Relaxed structures: Fm-3m DyH2(111) on Fm-3m YH2(111)

7 cells of DyH2(111) on 7 of YH2(111), with [1-32] along [2-31]; the film is strained by +0.4% and +0.4% in the plane and +0.0% along its normal. The learned potential PET-MAD placed the film on the substrate, for up to three pairs of terminations. DFT then relaxed up to 6 Å on each side of the interface, with the rest of the substrate held and the rest of the film rigid, and the same atoms of each slab alone.

The interface (28 Dy, 112 H and 28 Y atoms), relaxed in r2SCAN+rVV10:
168
Lattice="-1.8355 9.5376 0 -7.342 -6.3584 0 0 0 36" pbc="T T F"
H -7.349 -4.236 6.537
H -5.514 -1.057 6.537
H -1.843 -1.057 6.537
H -7.349 2.123 6.537
H -3.678 2.122 6.537
H -5.514 5.302 6.537
H -1.843 5.302 6.537
Y -5.515 -3.184 7.466
Y -7.351 -0.005 7.466
Y -3.68 -0.005 7.466
Y -0.009 -0.005 7.466
Y -5.515 3.175 7.466
Y -1.844 3.175 7.466
Y -3.68 6.354 7.466
H -7.356 -2.123 8.147
H -3.685 -2.123 8.147
H -5.521 1.056 8.147
H -1.85 1.056 8.147
H -7.356 4.236 8.147
H -3.685 4.236 8.147
H -1.85 7.415 8.147
H -5.515 -3.181 9.661
H -7.351 -0.002 9.661
H -3.68 -0.002 9.661
H -0.009 -0.002 9.661
H -5.515 3.178 9.661
H -1.844 3.178 9.661
H -3.68 6.357 9.661
Y -7.351 -2.123 10.434
Y -3.68 -2.123 10.434
Y -5.515 1.057 10.434
Y -1.844 1.057 10.434
Y -7.351 4.236 10.434
Y -3.68 4.236 10.434
Y -1.844 7.415 10.434
H -7.35 -4.24 11.177
H -5.514 -1.061 11.177
H -1.843 -1.061 11.177
H -7.35 2.118 11.177
H -3.679 2.118 11.177
H -5.514 5.297 11.177
H -1.843 5.298 11.177
H -7.348 -2.125 12.676
H -3.669 -2.116 12.688
H -5.511 1.063 12.669
H -1.838 1.076 12.669
H -7.338 4.233 12.671
H -3.666 4.24 12.67
H -1.827 7.423 12.668
Y -7.33 -4.258 13.424
Y -5.519 -1.057 13.399
Y -1.813 -1.045 13.386
Y -7.338 2.116 13.443
Y -3.689 2.121 13.424
Y -5.505 5.281 13.4
Y -1.827 5.314 13.421
H -5.496 -3.177 14.196
H -7.324 -0.003 14.198
H -3.67 -0.018 14.18
H -9.174 3.164 14.198
H -5.519 3.189 14.194
H -1.835 3.179 14.159
H -3.686 6.386 14.17
H -1.841 -1.076 15.629
H -5.534 5.33 15.643
H -7.383 -4.297 15.688
H -5.465 -1.076 15.653
H -7.321 2.109 15.688
H -3.713 2.176 15.684
H -1.781 5.314 15.679
Y -1.86 3.192 16.292
Y -5.549 -3.22 16.429
Y -7.173 0.006 16.448
Y -3.651 0.026 16.401
Y -3.664 6.382 16.371
Y -5.575 3.297 16.46
Y -1.877 9.388 16.461
H -3.693 -2.116 16.599
H -7.366 -2.09 17.088
H -1.77 1.025 17.079
H -3.78 4.322 17.24
H -5.346 1.242 17.262
H -7.517 4.206 17.264
H -1.707 7.199 17.27
H -6.621 0 18.734
H -5.749 3.586 18.738
H -1.945 8.957 18.74
H -6.787 -3.55 18.779
H -3.059 1.44 18.894
H -2.415 5.089 18.934
H -3.486 -2.201 19.394
Dy -8.616 0.501 19.544
Dy -5.138 1.607 19.53
Dy -7.834 4.073 19.533
Dy -5.593 -1.858 19.617
Dy -2.195 -0.496 19.598
Dy -4.543 5.322 19.559
Dy -1.64 3.105 19.696
H -4.772 -3.837 20.336
H -7.737 -1.533 20.302
H -0.814 1.159 20.298
H -7.198 2.06 20.295
H -3.769 3.337 20.29
H -3.292 7.057 20.329
H -4.295 -0.237 20.354
H -5.576 -1.867 21.808
H -2.204 -0.534 21.803
H -8.503 0.398 21.783
H -5.091 1.742 21.782
H -1.67 3.115 21.818
H -7.947 4.025 21.787
H -4.56 5.391 21.782
Dy -7.698 -1.561 22.55
Dy -0.868 1.137 22.546
Dy -7.182 2.056 22.528
Dy -3.789 3.408 22.545
Dy -4.827 -3.859 22.568
Dy -4.3 -0.191 22.582
Dy -3.233 7.044 22.572
H -6.917 -3.541 23.293
H -3.505 -2.179 23.281
H -6.393 0.097 23.296
H -2.97 1.461 23.296
H -5.873 3.721 23.293
H -2.456 5.074 23.288
H -1.928 8.716 23.296
H -4.812 -3.853 24.779
H -7.697 -1.582 24.779
H -4.288 -0.22 24.779
H -0.879 1.143 24.779
H -7.172 2.051 24.779
H -3.763 3.413 24.779
H -3.239 7.047 24.779
Dy -6.908 -3.55 25.522
Dy -3.5 -2.188 25.522
Dy -6.384 0.083 25.522
Dy -2.975 1.446 25.522
Dy -5.86 3.717 25.522
Dy -2.451 5.079 25.522
Dy -1.926 8.712 25.522
H -5.599 -1.885 26.293
H -2.19 -0.523 26.293
H -8.484 0.385 26.293
H -5.075 1.748 26.293
H -1.666 3.11 26.293
H -7.959 4.019 26.293
H -4.551 5.381 26.293
H -6.909 -3.552 27.813
H -3.5 -2.189 27.813
H -6.384 0.081 27.813
H -2.975 1.444 27.813
H -5.86 3.715 27.813
H -2.451 5.077 27.813
H -1.927 8.711 27.813
Dy -5.596 -1.884 28.483
Dy -2.188 -0.522 28.483
Dy -8.481 0.387 28.483
Dy -5.072 1.749 28.483
Dy -1.663 3.112 28.483
Dy -7.956 4.02 28.483
Dy -4.548 5.383 28.483
H -4.815 -3.852 29.406
H -7.7 -1.581 29.406
H -4.291 -0.219 29.406
H -0.882 1.144 29.406
H -7.175 2.052 29.406
H -3.766 3.415 29.406
H -3.242 7.048 29.406

The strained slab of Fm-3m DyH2(111) alone (28 Dy and 56 H atoms), relaxed in r2SCAN+rVV10:
84
Lattice="-1.8355 9.5376 0 -7.342 -6.3584 0 0 0 24" pbc="T T F"
H -6.889 -3.539 6.702
H -3.48 -2.176 6.702
H -6.365 0.094 6.702
H -2.956 1.457 6.702
H -5.84 3.728 6.702
H -2.432 5.09 6.702
H -1.907 8.724 6.702
Dy -5.58 -1.873 7.643
Dy -2.171 -0.51 7.643
Dy -8.464 0.398 7.643
Dy -5.055 1.761 7.643
Dy -1.646 3.123 7.643
Dy -7.94 4.031 7.643
Dy -4.531 5.394 7.643
H -4.791 -3.841 8.25
H -7.675 -1.57 8.25
H -4.266 -0.208 8.25
H -0.857 1.155 8.25
H -7.15 2.063 8.25
H -3.742 3.425 8.25
H -3.217 7.059 8.25
H -5.573 -1.874 9.787
H -2.164 -0.511 9.787
H -8.457 0.397 9.787
H -5.049 1.76 9.787
H -1.64 3.122 9.787
H -7.933 4.03 9.787
H -4.524 5.393 9.787
Dy -4.785 -3.84 10.515
Dy -7.67 -1.569 10.515
Dy -4.261 -0.206 10.515
Dy -0.852 1.156 10.515
Dy -7.145 2.064 10.515
Dy -3.737 3.427 10.515
Dy -3.212 7.06 10.515
H -6.885 -3.533 11.283
H -3.476 -2.171 11.283
H -6.361 0.1 11.283
H -2.952 1.463 11.283
H -5.836 3.734 11.283
H -2.427 5.096 11.283
H -1.903 8.73 11.283
H -4.79 -3.848 12.751
H -7.674 -1.578 12.751
H -4.265 -0.215 12.751
H -0.857 1.147 12.751
H -7.15 2.056 12.751
H -3.741 3.418 12.751
H -3.216 7.052 12.751
Dy -6.886 -3.545 13.494
Dy -3.477 -2.183 13.494
Dy -6.361 0.088 13.494
Dy -2.953 1.45 13.494
Dy -5.837 3.721 13.494
Dy -2.428 5.084 13.494
Dy -1.904 8.717 13.494
H -5.577 -1.881 14.265
H -2.168 -0.518 14.265
H -8.461 0.39 14.265
H -5.052 1.753 14.265
H -1.643 3.115 14.265
H -7.937 4.024 14.265
H -4.528 5.386 14.265
H -6.886 -3.547 15.786
H -3.477 -2.185 15.786
H -6.361 0.086 15.786
H -2.953 1.449 15.786
H -5.837 3.72 15.786
H -2.428 5.082 15.786
H -1.904 8.715 15.786
Dy -5.574 -1.879 16.455
Dy -2.165 -0.517 16.455
Dy -8.458 0.392 16.455
Dy -5.049 1.754 16.455
Dy -1.641 3.117 16.455
Dy -7.934 4.025 16.455
Dy -4.525 5.387 16.455
H -4.793 -3.847 17.378
H -7.677 -1.576 17.378
H -4.268 -0.214 17.378
H -0.859 1.149 17.378
H -7.152 2.057 17.378
H -3.744 3.42 17.378
H -3.219 7.053 17.378
